Relaxed structures from a DFT study of P on Sb's site at the intrinsic stacking fault on (111) in GaSb (F-43m)

They can include metastable forms and reference structures, such as a clean host or a free molecule. Learned potentials proposed many of the starting structures, and made any amorphous part.

A guest at one site (Ga96PSb95), relaxed in r2SCAN:
192
Lattice="13.009 -7.5107 0 0 15.0215 0 0 0 28.3559" pbc="T T T"
Sb 6.499 -3.753 2.631
Sb 10.843 -3.756 2.632
Sb 0.034 0.02 2.584
Sb 4.302 0.021 2.583
Sb 8.668 0.005 2.631
Sb 13.008 -0.005 2.631
Sb 2.168 3.716 2.583
Sb 6.501 3.754 2.633
Sb 10.846 3.757 2.631
Sb 4.337 7.506 2.632
Sb 8.677 7.515 2.632
Sb 2.168 11.27 2.632
Ga 8.673 -5.001 3.516
Ga 10.837 -1.253 3.515
Ga 2.169 -1.245 3.519
Ga 6.48 -1.237 3.479
Ga 0.005 2.501 3.518
Ga 4.331 2.501 3.519
Ga 8.673 2.509 3.516
Ga 2.168 6.232 3.479
Ga 6.509 6.258 3.516
Ga 10.865 6.273 3.479
Ga 0.004 10.013 3.516
Ga 4.333 10.013 3.516
Sb 6.49 -1.243 6.146
Sb 2.168 6.244 6.146
Sb 10.854 6.267 6.146
Sb 8.67 -5.004 6.172
Sb 2.167 -1.25 6.173
Sb 10.837 -1.25 6.171
Sb 0 2.504 6.173
Sb 4.335 2.504 6.173
Sb 8.674 2.506 6.172
Sb 6.507 6.26 6.172
Sb 0 10.012 6.172
Sb 4.335 10.012 6.172
Ga 8.661 -2.496 7.044
Ga 8.684 5.015 7.045
Ga 2.168 8.75 7.044
Ga 10.841 -6.258 7.054
Ga 4.336 -2.503 7.054
Ga 2.168 1.253 7.06
Ga 6.504 1.253 7.054
Ga 10.841 1.253 7.059
Ga 0 5.008 7.054
Ga 4.336 5.008 7.054
Ga 6.504 8.764 7.059
Ga 0 12.518 7.054
Sb 4.337 -2.503 9.71
Sb 8.666 -2.5 9.703
Sb 2.167 1.252 9.714
Sb 6.504 1.251 9.71
Sb 10.84 1.252 9.715
Sb 0 5.009 9.71
Sb 4.335 5.008 9.71
Sb 8.677 5.01 9.704
Sb 13.007 5.007 9.71
Sb 2.168 8.757 9.703
Sb 6.504 8.763 9.715
Sb 10.839 8.762 9.71
Ga 6.505 -3.754 10.604
Ga 10.837 -3.753 10.593
Ga -0.001 0 10.602
Ga 4.336 0 10.602
Ga 8.672 0 10.604
Ga 2.168 3.756 10.602
Ga 6.507 3.758 10.594
Ga 10.84 3.757 10.604
Ga 0.001 7.511 10.604
Ga 4.336 7.511 10.604
Ga 8.673 7.511 10.604
Ga 2.168 11.263 10.594
Sb 13.008 -7.511 13.274
Sb 6.505 -3.754 13.277
Sb 10.84 -3.755 13.268
Sb 4.336 -0.001 13.274
Sb 8.671 -0.002 13.276
Sb 2.168 3.756 13.274
Sb 6.504 3.755 13.269
Sb 10.839 3.756 13.277
Sb 0.001 7.511 13.276
Sb 4.334 7.511 13.277
Sb 8.672 7.509 13.277
Sb 2.167 11.265 13.269
Ga 10.84 -6.258 14.168
Ga 8.674 -2.506 14.174
Ga 13.006 -2.505 14.168
Ga 2.167 1.251 14.166
Ga 6.503 1.253 14.168
Ga 10.839 1.251 14.167
Ga 4.336 5.006 14.168
Ga 8.668 5.005 14.174
Ga 2.167 8.766 14.174
Ga 6.503 8.762 14.168
Ga 0 12.517 14.168
Ga 4.333 12.517 14.168
Sb 10.843 -6.259 16.84
Sb 4.337 -2.502 16.84
Sb 8.681 -2.507 16.846
Sb 2.169 1.252 16.836
Sb 6.505 1.252 16.84
Sb 10.842 1.252 16.837
Sb 0.002 5.007 16.84
Sb 4.337 5.007 16.84
Sb 8.667 5.003 16.847
Sb 2.17 8.771 16.846
Sb 6.506 8.763 16.838
Sb 0.001 12.519 16.84
Ga 6.508 -3.754 17.728
Ga 10.851 -3.76 17.744
Ga 0.003 0.002 17.729
Ga 4.336 0.002 17.729
Ga 8.675 0 17.727
Ga 2.17 3.754 17.729
Ga 6.497 3.751 17.745
Ga 10.842 3.756 17.728
Ga 0.002 7.512 17.727
Ga 4.338 7.512 17.728
Ga 8.674 7.51 17.728
Ga 2.17 11.277 17.745
Sb 6.508 -3.755 20.381
Sb 10.858 -3.765 20.404
Sb 0.001 0 20.386
Sb 4.336 0.001 20.386
Sb 8.674 -0.002 20.381
Sb 6.489 3.746 20.405
Sb 2.169 3.754 20.386
Sb 10.839 3.755 20.381
Sb 0.002 7.513 20.381
Sb 4.336 7.513 20.381
Sb 8.672 7.509 20.381
Sb 2.169 11.285 20.404
Ga 8.676 -5.009 21.266
Ga 6.506 -1.252 21.266
Ga 10.844 -1.252 21.266
Ga 2.169 -1.226 21.301
Ga 0.023 2.491 21.301
Ga 4.315 2.491 21.301
Ga 8.672 2.502 21.266
Ga 2.169 6.259 21.266
Ga 6.503 6.259 21.267
Ga 10.841 6.258 21.266
Ga 0.001 10.017 21.266
Ga 4.338 10.017 21.266
Sb 8.672 -5.006 23.92
Sb 10.841 -1.251 23.92
Sb 6.5 -1.248 23.92
Sb 8.674 2.504 23.921
Sb 2.169 6.254 23.92
Sb 6.506 6.26 23.921
Sb 10.846 6.262 23.921
Sb 0.001 10.014 23.92
Sb 4.337 10.014 23.921
Sb 2.168 -1.217 23.971
Sb 0.031 2.486 23.97
Sb 4.306 2.487 23.971
Ga 10.843 -6.253 24.803
Ga 8.67 -2.5 24.799
Ga 13.006 -2.508 24.803
Ga 6.503 1.258 24.803
Ga 10.842 1.252 24.805
Ga 4.341 5.004 24.803
Ga 8.678 5.009 24.8
Ga 2.169 8.759 24.799
Ga 6.506 8.763 24.806
Ga 0.006 12.517 24.804
Ga 4.332 12.517 24.803
Ga 2.169 1.252 25.018
Sb 10.9 -6.256 27.453
Sb 4.305 -2.454 27.453
Sb 8.667 -2.5 27.453
P 2.168 1.252 27.454
Sb 6.446 1.256 27.453
Sb 10.841 1.252 27.459
Sb 0.027 4.955 27.452
Sb 4.31 4.955 27.453
Sb 8.679 5.011 27.454
Sb 2.169 8.756 27.453
Sb 6.505 8.763 27.459
Sb 0.033 12.568 27.453
Ga 10.839 -3.754 28.331
Ga 6.481 -3.731 28.335
Ga 8.64 0.01 28.334
Ga 0.176 0.102 28.265
Ga 4.161 0.102 28.263
Ga 2.169 3.554 28.264
Ga 6.507 3.758 28.332
Ga 10.866 3.78 28.334
Ga 0.009 7.478 28.334
Ga 4.329 7.478 28.335
Ga 8.707 7.521 28.335
Ga 2.169 11.264 28.331
